Relaxed crystal structures

Ti2SiO6 (P-31m), relaxed in r2SCAN:
{"group": "P-31m", "cell": {"a": 4.802, "c": 4.134}, "sites": [["Si", "1a", 0, 0, 0], ["Ti", "2d", "1/3", "2/3", 0.5], ["O", "6k", 0.3152, 0, 0.2449]]}

TiO2 (P-31m), relaxed in r2SCAN:
{"group": "P-31m", "cell": {"a": 4.942, "c": 4.332}, "sites": [["Ti", "1a", 0, 0, 0], ["Ti", "2d", "1/3", "2/3", 0.5], ["O", "6k", 0.3322, 0, 0.2585]]}

CeSi2O6 (P-31m), relaxed in r2SCAN:
{"group": "P-31m", "cell": {"a": 4.705, "c": 4.879}, "sites": [["Ce", "1a", 0, 0, 0], ["Si", "2d", "1/3", "2/3", 0.5], ["O", "6k", 0.3749, 0, 0.2978]]}

BeTa2O6 (R32), relaxed in r2SCAN:
{"group": "R32", "cell": {"a": 4.93, "c": 14.09}, "sites": [["Be", "3a", 0, 0, 0], ["Ta", "6c", 0, 0, 0.2466], ["O", "9d", 0.3199, 0, 0], ["O", "9e", 0.6225, 0, 0.5]]}

BeTa2O6 (P321), relaxed in r2SCAN:
{"group": "P321", "cell": {"a": 4.921, "c": 4.632}, "sites": [["Be", "1a", 0, 0, 0], ["Ta", "2d", "1/3", "2/3", 0.2651], ["O", "3e", 0.3185, 0, 0], ["O", "3f", 0.6374, 0, 0.5]]}

Hf2O3(CO3) (P321), relaxed in r2SCAN:
{"group": "P321", "cell": {"a": 4.994, "c": 5.004}, "sites": [["C", "1a", 0, 0, 0], ["Hf", "2d", "1/3", "2/3", 0.2972], ["O", "3e", 0.2589, 0, 0], ["O", "3f", 0.6525, 0, 0.5]]}
